Relaxed surfaces of MnMoO4 (C2/m)

Miller indices refer to the conventional cell with roughly a = 10.5 Å, b = 9.5 Å, c = 7.2 Å, beta = 106.3°. A slab's termination, or an adsorbate's site, needn't be the most stable one. Unless it was free, the lattice is the bulk crystal's, which may come from another functional.

A (110) slab with OH added as an adsorbate (HMn16Mo16O65, net moment 1 μB), relaxed in r2SCAN+U with the first 28 atoms held:
98
Lattice="8.9697 0 0 0.1161 11.1041 0 0 0 26.8992" pbc="T T F"
O 8.616 2.862 6.299
O 4.194 8.406 6.292
O 5.68 2.751 6.392
O 1.125 5.524 6.447
O 1.252 8.305 6.395
O 7.167 5.405 6.484
O 2.745 10.95 6.494
O 5.665 11.075 6.453
O 2.46 2.922 6.609
O 4.325 5.333 6.642
O 7.005 8.48 6.615
O 8.869 10.891 6.609
Mn 7.284 1.28 6.694
Mn 2.858 6.833 6.694
Mn 3.951 1.455 6.787
Mn 8.494 7.007 6.784
Mo 0.978 3.782 6.999
Mo 5.791 4.453 7.049
Mo 5.518 9.331 7
Mo 1.355 10.009 7.044
O 0.718 3.845 8.732
O 5.25 9.388 8.732
O 7.479 1.232 8.755
O 3.89 1.823 8.826
O 5.965 4.267 8.779
O 3.021 6.799 8.757
O 8.43 7.369 8.825
O 1.503 9.835 8.778
Mo 7.688 0.994 10.472
Mo 3.502 1.707 10.527
Mo 3.257 6.562 10.47
Mo 8.035 7.265 10.524
O 0.175 0.115 10.833
O 1.969 2.476 10.83
Mn 0.544 4.029 10.823
O 7.891 5.491 10.834
O 4.704 5.659 10.797
O 6.499 8.029 10.835
O 3.48 11.034 10.839
Mn 6.175 4.18 10.857
Mn 5.093 9.588 10.852
Mn 1.754 9.732 10.852
O 6.33 0.053 11.067
O 1.887 5.636 11.077
O 7.781 2.659 11.251
O 3.379 8.224 11.253
O 4.772 2.652 11.392
O 0.32 8.227 11.395
O 0.395 4.285 13.019
O 6.343 4.285 13.185
O 1.901 9.837 13.163
O 4.929 9.888 13.175
O 3.24 1.341 13.37
O 7.819 6.876 13.38
O 0.409 1.252 13.55
Mn 7.949 2.768 13.542
O 4.999 6.834 13.496
O 6.224 1.442 13.644
Mn 4.605 2.927 13.606
O 3.194 4.482 13.582
O 1.812 7.018 13.574
Mn 3.518 8.312 13.578
Mn 0.178 8.486 13.615
Mo 1.869 0.394 13.947
Mo 1.656 5.246 13.884
Mo 6.427 5.956 13.951
O 7.651 10.005 13.953
Mo 6.126 10.828 14.128
O 8.229 2.694 15.599
O 1.254 5.133 15.578
O 3.881 8.135 15.618
O 2.038 0.156 15.666
O 4.459 3.155 15.679
O 6.567 5.764 15.682
O 0.308 8.552 15.695
O 5.596 10.901 15.814
Mo 8.325 2.487 17.331
Mo 4.169 3.172 17.409
Mo 3.913 8.023 17.363
Mo 8.776 8.691 17.369
O 7.236 9.529 17.457
Mn 1.181 5.49 17.62
Mn 2.287 0.117 17.732
O 6.926 1.508 17.814
O 0.809 1.624 17.79
O 2.686 4.04 17.792
Mn 6.808 5.67 17.751
Mn 5.752 10.995 17.793
O 4.004 1.427 17.915
O 2.461 7.146 17.857
O 5.322 7.13 17.91
O 3.991 9.752 17.934
O 8.41 4.181 18.003
O 8.549 6.968 17.966
O 5.502 4.063 18.147
O 1.004 9.69 18.19
O 5.872 10.89 19.576
H 6.357 0.468 19.901

A (110) slab with O added as an adsorbate (Mn16Mo16O65), relaxed in r2SCAN+U with the first 28 atoms held:
97
Lattice="8.9697 0 0 0.1161 11.1041 0 0 0 26.8992" pbc="T T F"
O 8.616 2.862 6.299
O 4.194 8.406 6.292
O 5.68 2.751 6.392
O 1.125 5.524 6.447
O 1.252 8.305 6.395
O 7.167 5.405 6.484
O 2.745 10.95 6.494
O 5.665 11.075 6.453
O 2.46 2.922 6.609
O 4.325 5.333 6.642
O 7.005 8.48 6.615
O 8.869 10.891 6.609
Mn 7.284 1.28 6.694
Mn 2.858 6.833 6.694
Mn 3.951 1.455 6.787
Mn 8.494 7.007 6.784
Mo 0.978 3.782 6.999
Mo 5.791 4.453 7.049
Mo 5.518 9.331 7
Mo 1.355 10.009 7.044
O 0.718 3.845 8.732
O 5.25 9.388 8.732
O 7.479 1.232 8.755
O 3.89 1.823 8.826
O 5.965 4.267 8.779
O 3.021 6.799 8.757
O 8.43 7.369 8.825
O 1.503 9.835 8.778
Mo 7.693 0.997 10.473
Mo 3.503 1.705 10.526
Mo 3.254 6.564 10.47
Mo 8.039 7.263 10.525
O 0.186 0.132 10.847
O 1.968 2.474 10.829
Mn 0.546 4.029 10.824
O 7.894 5.488 10.83
O 4.701 5.661 10.798
O 6.505 8.031 10.837
Mn 5.097 9.584 10.846
Mn 1.761 9.737 10.846
O 3.493 11.03 10.829
Mn 6.174 4.185 10.852
O 6.344 0.043 11.072
O 1.881 5.641 11.078
O 7.784 2.659 11.257
O 3.385 8.224 11.256
O 4.778 2.653 11.379
O 0.333 8.226 11.383
O 0.393 4.289 13.034
O 1.897 9.85 13.138
O 6.341 4.294 13.18
O 4.923 9.896 13.187
O 3.226 1.356 13.319
O 7.821 6.884 13.347
Mn 7.946 2.775 13.549
O 3.206 4.49 13.516
O 5.002 6.844 13.511
O 6.217 1.45 13.609
Mn 4.605 2.932 13.589
O 1.824 7.019 13.585
Mn 3.522 8.32 13.588
Mn 0.187 8.489 13.587
O 0.414 1.27 13.665
Mo 1.89 0.392 13.947
Mo 1.678 5.243 13.874
Mo 6.438 5.965 13.941
O 7.675 10.01 13.899
Mo 6.153 10.835 14.1
O 2.159 0.104 15.646
O 8.011 2.7 15.635
O 4.354 3.177 15.649
O 1.326 5.1 15.581
O 3.914 8.151 15.637
O 6.606 5.778 15.669
O 0.354 8.552 15.665
O 5.669 10.916 15.795
Mo 8.242 2.466 17.35
Mo 8.846 8.678 17.347
Mo 4.152 3.197 17.392
Mo 3.971 8.037 17.379
O 7.302 9.483 17.441
O 0.779 1.631 17.648
Mn 1.211 5.491 17.622
Mn 2.293 0.145 17.716
Mn 6.855 5.654 17.737
Mn 5.762 10.984 17.774
O 6.922 1.4 17.916
O 3.948 1.469 17.897
O 2.725 4.114 17.864
O 8.615 6.948 17.943
O 5.357 7.102 17.904
O 2.51 7.188 17.873
O 8.414 4.154 18.019
O 4.121 9.785 17.96
O 5.568 4.018 18.059
O 1.075 9.699 18.155
O 5.826 10.887 19.584
